Relaxed structures from a DFT study of the reaction O-Hf(C5H5)(NMe2)2* + H2O2 → O-Hf(C5H5)(NMe2)(OOH)* + HNMe2 (co-reactant's ligand exchange; following O-H* + HfCp(NMe2)3 → O-Hf(C5H5)(NMe2)2* + HNMe2; the grafted Hf is bonded to one O of the surface) on α-cristobalite SiO2(101) with 4.9 single silanols per nm²

They can include metastable forms and reference structures, such as a clean host or a free molecule. Learned potentials proposed many of the starting structures, and made any amorphous part.

A slab (C9H34HfN2O66Si32), relaxed in r2SCAN+rVV10 with the first 40 atoms held:
144
Lattice="12.8567 0 0 -2.0524 12.6918 0 0 0 27.5" pbc="T T F"
H 7.08 2.814 6
H 3.353 5.987 6
H -0.375 9.16 6
H 8.755 12.333 6
H 1.73 0.184 6.474
H 10.859 3.357 6.474
H 7.132 6.53 6.474
H 3.405 9.703 6.474
O 5.86 1.102 7.332
O 2.133 4.275 7.332
O 11.262 7.448 7.332
O 7.535 10.621 7.332
Si 6.589 2.542 7.355
Si 2.862 5.715 7.355
Si -0.866 8.888 7.355
Si 8.264 12.061 7.355
Si 2.254 0.294 7.843
O 9.266 0.518 7.774
Si 11.383 3.467 7.843
O 5.539 3.691 7.774
Si 7.656 6.64 7.843
O 1.812 6.864 7.774
Si 3.929 9.813 7.843
O 10.942 10.037 7.774
O 0 2.816 7.898
O 9.129 5.989 7.898
O 5.402 9.162 7.898
O 1.675 12.335 7.898
Si 5.232 0.017 8.345
O 2.383 1.84 8.29
Si 1.505 3.19 8.345
O 11.512 5.013 8.29
Si 10.634 6.363 8.345
O 7.785 8.186 8.29
Si 6.907 9.536 8.345
O 4.058 11.358 8.29
O 7.806 2.577 8.414
O 4.078 5.75 8.414
O 0.351 8.923 8.414
O 9.48 12.096 8.414
Si 9.102 1.72 8.848
O 10.409 2.67 8.866
Si 5.38 4.894 8.851
O 6.681 5.851 8.862
Si 1.649 8.062 8.853
O 2.951 9.019 8.865
Si 10.78 11.245 8.85
O -0.769 12.189 8.865
O 1.548 3.822 9.823
O 10.683 7.007 9.821
O 6.959 10.171 9.823
O 5.208 0.589 9.863
O 8.863 1.154 10.338
O 1.447 7.464 10.34
O 5.211 4.331 10.354
O 10.566 10.728 10.368
O 0.17 2.084 11.225
O 9.259 5.285 11.194
O 5.432 8.516 11.177
Si 6.258 9.908 11.244
Si 0.906 3.529 11.27
Si 10.023 6.711 11.256
Si 4.62 0.396 11.361
O 1.74 11.698 11.454
O -0.165 4.7 11.593
O 8.98 7.895 11.597
O 5.267 11.131 11.575
O 3.643 1.634 11.715
Si 9.415 1.329 11.848
O 10.89 0.69 11.949
Si 5.708 4.565 11.878
Si 1.919 7.647 11.877
Si 11.035 10.86 11.905
O 7.174 3.939 12.121
O 3.406 7.056 12.103
O -0.36 10.228 12.125
O 5.835 6.139 12.237
O 9.545 2.886 12.266
Si 4.941 7.478 12.326
O 2.009 9.207 12.269
O 5.832 0.402 12.434
Si 12.382 1.137 12.38
O 2.065 3.598 12.387
Si 8.729 4.273 12.352
O 11.174 6.715 12.392
O 7.396 9.853 12.393
O -1.705 12.4 12.448
Si 1.186 10.58 12.492
Si -0.375 5.82 12.743
Si 8.731 9.014 12.737
O 8.414 0.541 12.838
Si 3.412 2.805 12.82
O 4.657 3.833 12.85
O 0.895 6.82 12.821
O 9.976 10.045 12.821
Si 5.101 12.225 12.763
O 12.501 1.922 13.773
O 8.966 4.995 13.8
O 5.131 8.202 13.783
O 1.328 11.064 14.014
H -0.797 12.461 14.05
H 9.871 4.938 14.14
H 6.028 8.178 14.141
H 4.892 10.485 14.13
H -0.448 4.143 14.209
O -0.706 5.076 14.154
H 8.684 7.341 14.213
O 8.456 8.279 14.167
O 4.976 11.445 14.182
O 3.275 2.236 14.32
H 2.61 1.558 14.515
H -0.087 1.377 14.629
H 2.706 9.086 14.727
O 1.618 0 14.933
H 11.235 9.907 14.89
H 2.096 7.464 15.061
C 2.312 8.441 15.512
O 0.456 0.526 15.659
C 10.864 9.879 15.916
H 9.794 10.101 15.894
Hf 0.869 11.025 15.949
H 4.208 1.21 16.046
H 3.833 11.821 16.043
N 1.119 9.01 16.126
H 3.112 8.29 16.254
H 11.016 8.871 16.298
H -1.591 11.819 16.412
C 4.165 0.368 16.72
C 2.997 11.953 16.715
H 0.415 7.155 16.831
N -1.271 10.863 16.751
C 0.685 8.152 17.205
C 3.189 0.143 17.714
H -0.184 8.559 17.719
C 2.584 11.059 17.739
H 2.35 0.79 17.926
H 1.48 8.01 17.957
H 3.052 10.119 17.988
C -1.729 10.797 18.148
H 10.034 10.807 18.182
C 1.437 11.604 18.352
H -1.378 9.89 18.638
H -1.358 11.662 18.693
H 0.878 11.143 19.152

A slab (C9H34HfN2O66Si32), relaxed in r2SCAN+rVV10 with the first 40 atoms held:
144
Lattice="12.8567 0 0 -2.0524 12.6918 0 0 0 27.5" pbc="T T F"
H 7.08 2.814 6
H 3.353 5.987 6
H -0.375 9.16 6
H 8.755 12.333 6
H 1.73 0.184 6.474
H 10.859 3.357 6.474
H 7.132 6.53 6.474
H 3.405 9.703 6.474
O 5.86 1.102 7.332
O 2.133 4.275 7.332
O 11.262 7.448 7.332
O 7.535 10.621 7.332
Si 6.589 2.542 7.355
Si 2.862 5.715 7.355
Si -0.866 8.888 7.355
Si 8.264 12.061 7.355
Si 2.254 0.294 7.843
O 9.266 0.518 7.774
Si 11.383 3.467 7.843
O 5.539 3.691 7.774
Si 7.656 6.64 7.843
O 1.812 6.864 7.774
Si 3.929 9.813 7.843
O 10.942 10.037 7.774
O 0 2.816 7.898
O 9.129 5.989 7.898
O 5.402 9.162 7.898
O 1.675 12.335 7.898
Si 5.232 0.017 8.345
O 2.383 1.84 8.29
Si 1.505 3.19 8.345
O 11.512 5.013 8.29
Si 10.634 6.363 8.345
O 7.785 8.186 8.29
Si 6.907 9.536 8.345
O 4.058 11.358 8.29
O 7.806 2.577 8.414
O 4.078 5.75 8.414
O 0.351 8.923 8.414
O 9.48 12.096 8.414
Si 9.1 1.719 8.845
Si 1.65 8.064 8.849
O 10.409 2.668 8.867
Si 5.38 4.892 8.857
O 6.68 5.851 8.862
O 2.953 9.02 8.865
Si 10.776 11.239 8.851
O -0.774 12.189 8.865
O 5.244 0.622 9.847
O 1.512 3.808 9.839
O 10.675 7.024 9.812
O 6.986 10.18 9.816
O 8.839 1.146 10.328
O 1.466 7.477 10.345
O 10.555 10.663 10.345
O 5.219 4.339 10.367
O 9.299 5.301 11.221
O 5.504 8.505 11.183
Si 6.3 9.914 11.238
Si 4.626 0.435 11.329
Si 0.938 3.588 11.334
Si 10.034 6.742 11.256
O 0.167 2.166 11.385
O 1.731 11.74 11.354
O 5.278 11.12 11.546
O 8.978 7.916 11.608
O 3.68 1.678 11.693
O -0.088 4.795 11.687
Si 9.422 1.313 11.825
O 10.885 0.651 11.883
Si 5.727 4.547 11.894
Si 1.966 7.704 11.865
Si 11.061 10.849 11.868
O -0.327 10.199 12.042
O 7.209 3.944 12.113
O 3.443 7.097 12.105
O 9.567 2.869 12.238
O 2.086 9.274 12.224
O 5.849 6.124 12.266
Si 4.987 7.48 12.329
O -1.672 12.398 12.3
O 5.822 0.382 12.427
Si 12.363 1.077 12.388
O 2.13 3.648 12.414
Si 8.766 4.264 12.354
O 11.198 6.797 12.372
O 7.435 9.905 12.393
Si 1.197 10.615 12.379
Si 8.761 9.047 12.744
Si 5.104 12.216 12.723
O 8.414 0.533 12.825
Si -0.341 5.954 12.79
O 10.029 10.047 12.837
Si 3.436 2.78 12.877
O 4.711 3.799 12.885
O 0.937 6.954 12.861
O 9.014 4.944 13.821
O 5.181 8.223 13.784
O 12.217 1.619 13.891
O 1.343 11.141 13.9
H 4.968 10.45 14.045
H 9.929 4.911 14.138
H 6.083 8.189 14.131
O 4.945 11.413 14.136
O -0.722 5.36 14.248
O 8.436 8.322 14.173
O 3.18 2.127 14.3
H 8.742 7.411 14.26
H 0.018 2.154 14.387
H -0.026 4.899 14.761
H 1.54 0.029 14.905
H 10.867 11.768 14.884
H 2.077 2.533 14.967
H 2.942 8.64 15.051
H 5.968 0.3 15.414
H 3.691 1.118 15.375
O 1.163 2.77 15.505
C -1.233 12.194 15.549
O 1.283 4.214 15.626
Hf 1.333 11.17 15.831
C 2.684 9.126 15.981
H 5.676 1.906 16.114
H 0.341 0.264 16.176
N 4.04 0.576 16.236
C 5.497 0.835 16.235
H 4.365 10.56 16.265
H 10.533 9.983 16.438
N -0.588 11.16 16.359
H 0.733 8.194 16.521
H 1.263 4.317 16.585
C 3.442 10.131 16.626
C 1.523 8.889 16.763
C -1.568 10.41 17.109
H 5.938 0.499 17.174
H 2.322 1.122 17.337
C 3.403 1.235 17.393
H 3.642 2.303 17.387
H -1.101 9.594 17.658
C 2.758 10.508 17.808
H 10.763 11.054 17.826
C 1.579 9.737 17.897
H 3.769 0.794 18.322
H 3.083 11.254 18.517
H 0.84 9.808 18.679

A slab (C9H34HfN2O66Si32), relaxed in r2SCAN+rVV10 with the first 40 atoms held:
144
Lattice="12.8567 0 0 -2.0524 12.6918 0 0 0 27.5" pbc="T T F"
H 7.08 2.814 6
H 3.353 5.987 6
H -0.375 9.16 6
H 8.755 12.333 6
H 1.73 0.184 6.474
H 10.859 3.357 6.474
H 7.132 6.53 6.474
H 3.405 9.703 6.474
O 5.86 1.102 7.332
O 2.133 4.275 7.332
O 11.262 7.448 7.332
O 7.535 10.621 7.332
Si 6.589 2.542 7.355
Si 2.862 5.715 7.355
Si -0.866 8.888 7.355
Si 8.264 12.061 7.355
Si 2.254 0.294 7.843
O 9.266 0.518 7.774
Si 11.383 3.467 7.843
O 5.539 3.691 7.774
Si 7.656 6.64 7.843
O 1.812 6.864 7.774
Si 3.929 9.813 7.843
O 10.942 10.037 7.774
O 0 2.816 7.898
O 9.129 5.989 7.898
O 5.402 9.162 7.898
O 1.675 12.335 7.898
Si 5.232 0.017 8.345
O 2.383 1.84 8.29
Si 1.505 3.19 8.345
O 11.512 5.013 8.29
Si 10.634 6.363 8.345
O 7.785 8.186 8.29
Si 6.907 9.536 8.345
O 4.058 11.358 8.29
O 7.806 2.577 8.414
O 4.078 5.75 8.414
O 0.351 8.923 8.414
O 9.48 12.096 8.414
Si 9.108 1.72 8.849
Si 1.652 8.066 8.848
Si 10.777 11.237 8.847
O 10.407 2.678 8.865
Si 5.372 4.89 8.858
O 6.68 5.841 8.865
O 2.954 9.022 8.863
O -0.776 12.191 8.865
O 5.243 0.63 9.844
O 1.494 3.878 9.802
O 10.674 6.982 9.834
O 6.97 10.172 9.822
O 8.946 1.132 10.345
O 1.473 7.486 10.342
O 10.553 10.65 10.334
O 5.145 4.33 10.36
O 0.143 2.178 11.234
O 5.559 8.471 11.229
Si 4.625 0.392 11.32
Si 0.885 3.625 11.269
O 9.183 5.378 11.289
Si 10.03 6.758 11.291
Si 6.312 9.905 11.262
O 1.76 11.689 11.318
O 9.034 7.989 11.609
O 5.28 11.104 11.579
O 3.63 1.603 11.696
O -0.156 4.783 11.691
Si 11.097 10.845 11.843
Si 9.436 1.358 11.872
Si 5.667 4.49 11.887
Si 1.977 7.706 11.863
O 7.141 3.848 12.023
O -0.306 10.181 12.01
O 10.917 0.759 12.125
O 3.452 7.083 12.082
O 9.539 2.926 12.235
O -1.614 12.418 12.201
Si 12.474 1.107 12.324
O 2.098 3.655 12.323
O 5.815 6.052 12.296
O 2.107 9.264 12.251
O 5.817 0.374 12.419
Si 8.662 4.278 12.353
O 11.18 6.759 12.422
Si 4.995 7.441 12.354
O 7.462 9.943 12.401
Si 1.213 10.606 12.396
Si 5.107 12.223 12.739
O 8.399 0.567 12.822
Si 3.35 2.753 12.806
Si -0.328 5.944 12.823
O 0.937 6.949 12.829
Si 8.794 9.099 12.759
O 10.053 10.114 12.848
O 4.661 3.712 12.891
O -0.145 1.753 13.817
O 8.843 4.933 13.832
O 5.169 8.162 13.814
O 1.323 11.188 13.881
H 0.782 1.964 14.044
H 4.902 10.51 14.127
O 2.823 2.144 14.203
H 6.064 8.148 14.18
O 8.478 8.376 14.186
O 4.996 11.469 14.176
O -0.415 5.378 14.325
H 8.867 7.506 14.327
H 9.02 4.281 14.53
H 11.747 4.759 14.598
H 3.226 1.457 14.825
H 11.632 2.584 14.833
H 10.695 11.622 14.866
H -0.737 12.655 14.931
H 3.056 8.81 15.111
O 9.772 2.716 15.261
H 5.656 0.396 15.35
O 11.129 3.199 15.426
C -1.429 12.069 15.548
H 5.209 2.048 15.801
Hf 1.23 11.252 15.851
C 2.732 9.283 16.027
C 5.131 0.993 16.099
H 9.614 2.316 16.126
H 0.097 0.089 16.199
N 3.732 0.582 16.2
H 10.489 9.756 16.336
H 4.278 10.859 16.35
N -0.717 11.056 16.312
H 0.866 8.179 16.522
C 3.384 10.356 16.686
C 1.581 8.948 16.777
H 3.059 2.431 16.978
C -1.637 10.202 17.024
H 5.659 0.879 17.057
C 3.047 1.361 17.225
H 2.006 1.048 17.315
H -1.112 9.393 17.528
C 2.639 10.677 17.845
H 10.653 10.767 17.778
C 1.527 9.809 17.901
H 3.524 1.242 18.209
H 2.87 11.462 18.55
H 0.76 9.821 18.66

A slab (C9H32HfN2O64Si32), relaxed in r2SCAN+rVV10 with the first 40 atoms held:
140
Lattice="12.8567 0 0 -2.0524 12.6918 0 0 0 27.5" pbc="T T F"
H 7.08 2.814 6
H 3.353 5.987 6
H -0.375 9.16 6
H 8.755 12.333 6
H 1.73 0.184 6.474
H 10.859 3.357 6.474
H 7.132 6.53 6.474
H 3.405 9.703 6.474
O 5.86 1.102 7.332
O 2.133 4.275 7.332
O 11.262 7.448 7.332
O 7.535 10.621 7.332
Si 6.589 2.542 7.355
Si 2.862 5.715 7.355
Si -0.866 8.888 7.355
Si 8.264 12.061 7.355
Si 2.254 0.294 7.843
O 9.266 0.518 7.774
Si 11.383 3.467 7.843
O 5.539 3.691 7.774
Si 7.656 6.64 7.843
O 1.812 6.864 7.774
Si 3.929 9.813 7.843
O 10.942 10.037 7.774
O 0 2.816 7.898
O 9.129 5.989 7.898
O 5.402 9.162 7.898
O 1.675 12.335 7.898
Si 5.232 0.017 8.345
O 2.383 1.84 8.29
Si 1.505 3.19 8.345
O 11.512 5.013 8.29
Si 10.634 6.363 8.345
O 7.785 8.186 8.29
Si 6.907 9.536 8.345
O 4.058 11.358 8.29
O 7.806 2.577 8.414
O 4.078 5.75 8.414
O 0.351 8.923 8.414
O 9.48 12.096 8.414
Si 9.099 1.718 8.846
Si 1.647 8.065 8.848
O 10.409 2.666 8.868
Si 5.379 4.895 8.855
O 6.683 5.848 8.863
O 2.954 9.015 8.866
Si 10.779 11.24 8.851
O -0.774 12.194 8.865
O 5.233 0.64 9.846
O 1.558 3.815 9.83
O 10.648 6.991 9.833
O 7.01 10.147 9.825
O 8.839 1.132 10.326
O 1.414 7.483 10.336
O 5.2 4.349 10.363
O 10.581 10.688 10.356
O 0.136 2.119 11.231
O 5.517 8.486 11.229
Si 4.637 0.355 11.323
Si 0.922 3.537 11.281
O 9.291 5.285 11.291
Si 10.034 6.724 11.299
Si 6.335 9.883 11.256
O 1.802 11.629 11.265
O 5.326 11.11 11.516
O -0.111 4.729 11.625
O 9.006 7.908 11.68
Si 9.383 1.287 11.836
O 3.624 1.531 11.775
Si 1.959 7.647 11.848
O 10.861 0.634 11.926
Si 5.697 4.54 11.895
Si 11.092 10.861 11.88
O 3.435 7.019 11.978
O 7.168 3.905 12.097
O -0.297 10.227 12.067
Si 12.364 1.084 12.294
O 9.527 2.837 12.261
O 5.809 6.095 12.33
O 2.069 9.198 12.287
O -1.669 12.419 12.33
O 5.824 0.316 12.427
O 2.066 3.526 12.414
Si 8.716 4.234 12.39
O 11.228 6.748 12.391
Si 4.946 7.459 12.351
O 7.465 9.875 12.41
Si 1.248 10.59 12.38
Si 5.103 12.141 12.737
O 8.402 0.488 12.843
O 4.657 3.755 12.838
Si -0.329 5.865 12.758
O 0.956 6.848 12.84
Si 8.809 9.061 12.808
O 10.064 10.079 12.847
Si 3.41 2.728 12.855
O 12.404 1.881 13.726
O 5.074 8.131 13.825
O 1.45 11.243 13.835
O 8.88 4.85 13.883
H 5.027 9.096 13.906
O 4.967 11.211 14.055
H 9.778 5.046 14.178
O -0.655 5.157 14.188
H -0.304 4.266 14.297
O 8.703 8.447 14.301
H 11.872 1.504 14.431
O 3.277 2.242 14.381
H 8.023 7.785 14.454
H 2.919 1.408 14.734
H 4.41 11.485 14.834
H 1.584 8.234 14.854
H -1.108 12.12 15.041
H 5.085 1.096 15.116
H 6.821 0.929 15.393
C 5.83 0.778 15.846
H 0.66 0.994 15.809
C 1.482 8.775 15.783
H -0.683 9.3 15.802
Hf 1.731 11.281 15.776
C 1.1 0.001 15.959
N 3.592 12.07 16.25
N 2.518 0.126 16.261
C 0.284 9.337 16.285
H 3.552 8.775 16.577
H 5.761 1.454 16.707
C 2.518 9.066 16.695
H 5.624 11.884 16.79
H -1.505 12.201 16.775
H 2.409 2.005 17.218
C 4.625 11.704 17.209
C 2.722 0.973 17.424
C 0.578 9.961 17.525
H 4.561 10.652 17.478
H 3.776 0.998 17.706
C 1.96 9.798 17.775
H 4.542 12.303 18.126
H -0.127 10.478 18.158
H 2.146 0.615 18.29
H 2.494 10.173 18.636

A slab (C7H27HfNO66Si32), relaxed in r2SCAN+rVV10 with the first 40 atoms held:
134
Lattice="12.8567 0 0 -2.0524 12.6918 0 0 0 27.5" pbc="T T F"
H 7.08 2.814 6
H 3.353 5.987 6
H -0.375 9.16 6
H 8.755 12.333 6
H 1.73 0.184 6.474
H 10.859 3.357 6.474
H 7.132 6.53 6.474
H 3.405 9.703 6.474
O 5.86 1.102 7.332
O 2.133 4.275 7.332
O 11.262 7.448 7.332
O 7.535 10.621 7.332
Si 6.589 2.542 7.355
Si 2.862 5.715 7.355
Si -0.866 8.888 7.355
Si 8.264 12.061 7.355
Si 2.254 0.294 7.843
O 9.266 0.518 7.774
Si 11.383 3.467 7.843
O 5.539 3.691 7.774
Si 7.656 6.64 7.843
O 1.812 6.864 7.774
Si 3.929 9.813 7.843
O 10.942 10.037 7.774
O 0 2.816 7.898
O 9.129 5.989 7.898
O 5.402 9.162 7.898
O 1.675 12.335 7.898
Si 5.232 0.017 8.345
O 2.383 1.84 8.29
Si 1.505 3.19 8.345
O 11.512 5.013 8.29
Si 10.634 6.363 8.345
O 7.785 8.186 8.29
Si 6.907 9.536 8.345
O 4.058 11.358 8.29
O 7.806 2.577 8.414
O 4.078 5.75 8.414
O 0.351 8.923 8.414
O 9.48 12.096 8.414
Si 9.107 1.721 8.849
Si 10.776 11.239 8.849
O 10.408 2.676 8.865
Si 5.376 4.891 8.862
O 6.681 5.845 8.865
Si 1.649 8.064 8.855
O 2.955 9.017 8.865
O -0.773 12.188 8.866
O 5.232 0.64 9.843
O 1.542 3.861 9.804
O 10.66 6.995 9.829
O 6.968 10.162 9.825
O 8.922 1.144 10.346
O 10.531 10.682 10.345
O 5.185 4.336 10.372
O 1.444 7.494 10.354
O 0.172 2.103 11.17
Si 0.901 3.553 11.243
O 9.23 5.306 11.243
O 5.54 8.442 11.214
Si 4.618 0.353 11.314
Si 10.012 6.725 11.276
Si 6.304 9.87 11.256
O 1.804 11.62 11.26
O -0.165 4.712 11.606
O 8.995 7.924 11.639
O 5.262 11.06 11.575
O 3.597 1.526 11.746
Si 9.431 1.336 11.871
Si 5.662 4.499 11.916
Si 1.929 7.669 11.889
Si 11.07 10.846 11.86
O -0.323 10.191 11.985
O 10.917 0.749 12.078
O 7.148 3.905 12.125
O 3.417 7.078 12.084
Si 12.466 1.111 12.329
O 9.52 2.892 12.285
O 2.075 3.598 12.341
O 5.768 6.057 12.346
O 2.021 9.213 12.336
O -1.645 12.398 12.297
O 5.82 0.352 12.406
Si 8.692 4.275 12.381
O 11.182 6.733 12.395
Si 4.956 7.449 12.363
O 7.451 9.912 12.395
Si 1.195 10.608 12.38
Si -0.369 5.842 12.749
Si 5.1 12.192 12.715
O 8.411 0.504 12.811
Si 3.344 2.71 12.827
O 0.91 6.83 12.832
Si 8.773 9.06 12.772
O 10.047 10.058 12.843
O 4.644 3.68 12.869
O -0.185 1.869 13.759
O 8.91 4.963 13.843
O 5.125 8.217 13.799
O 1.314 11.297 13.813
H 0.734 1.91 14.073
H 4.942 10.452 14.131
H 9.811 4.917 14.191
O -0.711 5.12 14.169
H 5.992 8.135 14.218
O 8.44 8.376 14.209
H -0.423 8.858 14.231
O 4.935 11.421 14.153
O 2.849 2.176 14.264
H -0.419 4.206 14.267
H 8.823 7.513 14.393
H 3.068 1.4 14.832
C -0.289 9.163 15.259
H 3.863 11.869 15.276
H 10.903 10.606 15.546
H 0.63 0.2 15.65
Hf 1.188 11.167 15.791
H 1.508 8.012 15.894
C -1.09 10.099 15.951
O 3.218 12.059 16.012
C 0.722 8.713 16.136
H 1.063 1.799 16.266
N 2.599 0.359 16.406
C 1.189 0.72 16.429
O 2.972 10.697 16.538
H 3.23 2.227 17.167
C -0.581 10.219 17.269
H 0.721 0.49 17.397
H 4.36 0.894 17.449
C 3.305 1.158 17.405
C 0.537 9.361 17.383
H -0.978 10.852 18.048
H 1.162 9.24 18.255
H 2.869 1.016 18.404

A slab (C7H27HfNO66Si32), relaxed in r2SCAN+rVV10 with the first 40 atoms held:
134
Lattice="12.8567 0 0 -2.0524 12.6918 0 0 0 27.5" pbc="T T F"
H 7.08 2.814 6
H 3.353 5.987 6
H -0.375 9.16 6
H 8.755 12.333 6
H 1.73 0.184 6.474
H 10.859 3.357 6.474
H 7.132 6.53 6.474
H 3.405 9.703 6.474
O 5.86 1.102 7.332
O 2.133 4.275 7.332
O 11.262 7.448 7.332
O 7.535 10.621 7.332
Si 6.589 2.542 7.355
Si 2.862 5.715 7.355
Si -0.866 8.888 7.355
Si 8.264 12.061 7.355
Si 2.254 0.294 7.843
O 9.266 0.518 7.774
Si 11.383 3.467 7.843
O 5.539 3.691 7.774
Si 7.656 6.64 7.843
O 1.812 6.864 7.774
Si 3.929 9.813 7.843
O 10.942 10.037 7.774
O 0 2.816 7.898
O 9.129 5.989 7.898
O 5.402 9.162 7.898
O 1.675 12.335 7.898
Si 5.232 0.017 8.345
O 2.383 1.84 8.29
Si 1.505 3.19 8.345
O 11.512 5.013 8.29
Si 10.634 6.363 8.345
O 7.785 8.186 8.29
Si 6.907 9.536 8.345
O 4.058 11.358 8.29
O 7.806 2.577 8.414
O 4.078 5.75 8.414
O 0.351 8.923 8.414
O 9.48 12.096 8.414
Si 9.1 1.72 8.846
O 10.409 2.668 8.867
Si 5.378 4.893 8.852
O 6.682 5.847 8.863
Si 1.651 8.066 8.851
O 2.955 9.017 8.865
Si 10.774 11.239 8.853
O -0.773 12.187 8.866
O 5.243 0.645 9.837
O 1.553 3.801 9.842
O 10.682 6.982 9.834
O 6.973 10.172 9.822
O 8.846 1.15 10.333
O 5.189 4.328 10.35
O 1.461 7.48 10.346
O 10.528 10.684 10.35
O 0.202 2.038 11.235
O 9.331 5.21 11.225
O 5.607 8.401 11.188
O 1.85 11.594 11.237
Si 4.652 0.334 11.311
Si 0.965 3.466 11.304
Si 10.071 6.648 11.284
Si 6.348 9.838 11.262
O 5.286 10.99 11.638
O -0.107 4.62 11.701
O 9.018 7.804 11.68
Si 9.434 1.262 11.833
O 3.626 1.489 11.767
O 10.908 0.619 11.87
Si 5.716 4.477 11.873
Si 1.994 7.657 11.864
O -0.29 10.172 11.925
Si 11.086 10.799 11.865
O 7.199 3.852 12.023
O 3.48 7.057 12.038
Si 12.405 1.028 12.325
O 9.567 2.805 12.314
Si 8.736 4.192 12.343
O 5.85 6.03 12.315
Si 5.02 7.411 12.336
O 2.065 9.198 12.317
Si 1.223 10.586 12.346
O 5.866 0.329 12.386
O 2.111 3.475 12.434
O 11.255 6.658 12.389
O 7.517 9.857 12.378
O -1.681 12.33 12.385
Si 5.118 12.153 12.744
O 8.453 0.437 12.817
O 4.7 3.689 12.83
Si -0.273 5.815 12.771
O 0.995 6.812 12.825
Si 8.812 8.976 12.777
O 10.109 9.94 12.837
Si 3.45 2.66 12.884
O 12.436 1.701 13.797
O 8.891 4.904 13.807
O 5.168 8.168 13.779
O 1.306 11.266 13.783
H 12.39 2.657 13.901
H -0.374 8.772 14.11
O -0.502 5.098 14.223
H 6.039 8.11 14.194
O 8.464 8.312 14.223
H 4.907 10.477 14.221
O 4.909 11.444 14.206
H 9.7 4.701 14.287
O 3.37 2.154 14.397
H 8.765 7.408 14.363
H 2.954 1.357 14.779
H -0.207 5.572 15.005
C -0.225 9.015 15.152
H 3.748 11.971 15.275
H -1.619 12.614 15.524
H 1.698 7.998 15.646
H 10.873 10.3 15.587
Hf 1.123 11.104 15.754
C -1.069 9.839 15.929
C 0.856 8.597 15.964
O 3.084 12.145 15.992
H 0.727 1.527 16.162
C 0.917 0.461 16.338
N 2.346 0.196 16.376
O 2.919 10.786 16.556
H 2.834 2.099 17.153
C -0.517 9.926 17.232
H 0.424 0.189 17.284
C 0.67 9.157 17.254
C 2.969 1.037 17.395
H 4.038 0.846 17.465
H 1.34 9.045 18.093
H -0.929 10.487 18.058
H 2.516 0.863 18.381

A slab (C7H27HfNO66Si32), relaxed in r2SCAN+rVV10 with the first 40 atoms held:
134
Lattice="12.8567 0 0 -2.0524 12.6918 0 0 0 27.5" pbc="T T F"
H 7.08 2.814 6
H 3.353 5.987 6
H -0.375 9.16 6
H 8.755 12.333 6
H 1.73 0.184 6.474
H 10.859 3.357 6.474
H 7.132 6.53 6.474
H 3.405 9.703 6.474
O 5.86 1.102 7.332
O 2.133 4.275 7.332
O 11.262 7.448 7.332
O 7.535 10.621 7.332
Si 6.589 2.542 7.355
Si 2.862 5.715 7.355
Si -0.866 8.888 7.355
Si 8.264 12.061 7.355
Si 2.254 0.294 7.843
O 9.266 0.518 7.774
Si 11.383 3.467 7.843
O 5.539 3.691 7.774
Si 7.656 6.64 7.843
O 1.812 6.864 7.774
Si 3.929 9.813 7.843
O 10.942 10.037 7.774
O 0 2.816 7.898
O 9.129 5.989 7.898
O 5.402 9.162 7.898
O 1.675 12.335 7.898
Si 5.232 0.017 8.345
O 2.383 1.84 8.29
Si 1.505 3.19 8.345
O 11.512 5.013 8.29
Si 10.634 6.363 8.345
O 7.785 8.186 8.29
Si 6.907 9.536 8.345
O 4.058 11.358 8.29
O 7.806 2.577 8.414
O 4.078 5.75 8.414
O 0.351 8.923 8.414
O 9.48 12.096 8.414
Si 9.104 1.719 8.848
Si 1.651 8.066 8.848
Si 10.775 11.237 8.849
O 10.409 2.672 8.867
Si 5.377 4.891 8.859
O 6.682 5.845 8.865
O 2.955 9.019 8.864
O -0.775 12.188 8.866
O 5.247 0.646 9.839
O 1.504 3.839 9.823
O 10.675 6.993 9.828
O 6.983 10.17 9.821
O 8.89 1.137 10.337
O 1.464 7.487 10.344
O 10.537 10.657 10.336
O 5.187 4.335 10.367
O 9.31 5.255 11.242
O 5.61 8.409 11.198
O 1.816 11.624 11.239
Si 4.645 0.348 11.31
O 0.215 2.083 11.268
Si 0.929 3.536 11.299
Si 10.058 6.69 11.281
Si 6.346 9.85 11.258
O 5.282 11.012 11.6
O -0.132 4.683 11.729
O 9.009 7.858 11.658
Si 9.447 1.284 11.848
O 3.631 1.517 11.76
Si 11.099 10.802 11.845
Si 5.709 4.481 11.897
Si 1.994 7.683 11.859
O -0.286 10.153 11.941
O 10.925 0.658 11.967
O 3.474 7.072 12.043
O 7.196 3.877 12.054
Si 12.446 1.041 12.347
O 9.557 2.833 12.292
O 5.824 6.034 12.345
Si 5.012 7.426 12.346
O 2.095 9.23 12.292
Si 1.222 10.597 12.348
O -1.627 12.347 12.294
O 5.848 0.324 12.4
O 2.142 3.596 12.356
Si 8.739 4.221 12.358
O 11.238 6.727 12.387
O 7.503 9.89 12.387
Si 5.12 12.158 12.725
O 8.44 0.459 12.81
Si 3.404 2.704 12.841
Si -0.296 5.883 12.797
O 0.981 6.874 12.828
Si 8.809 9.016 12.772
O 10.1 9.99 12.835
O 4.711 3.664 12.868
O 12.469 1.698 13.825
O 8.921 4.909 13.828
O 5.162 8.197 13.784
O 1.316 11.266 13.794
H -0.403 8.793 14.093
H 0.457 2.007 14.172
H 6.027 8.123 14.208
O 8.472 8.342 14.216
H 4.947 10.436 14.152
O 4.943 11.405 14.171
O 2.977 2.183 14.304
H 9.749 4.707 14.277
O -0.527 5.247 14.276
H 8.807 7.452 14.367
H 3.16 1.335 14.746
H -0.265 5.789 15.025
C -0.241 9.014 15.137
H 3.857 11.836 15.292
H 0.64 0.001 15.557
H 1.632 7.902 15.613
H 10.918 10.373 15.594
Hf 1.199 11.032 15.765
C 0.819 8.534 15.941
C -1.045 9.867 15.927
O 3.204 11.977 16.031
H 1.018 1.582 16.242
C 1.14 0.5 16.388
N 2.549 0.151 16.452
O 2.999 10.587 16.495
H 3.154 2.029 17.204
C 0.661 9.084 17.24
C -0.488 9.908 17.23
H 0.607 0.243 17.316
C 3.206 0.964 17.468
H 4.255 0.692 17.573
H 1.325 8.928 18.076
H -0.873 10.474 18.066
H 2.716 0.847 18.446
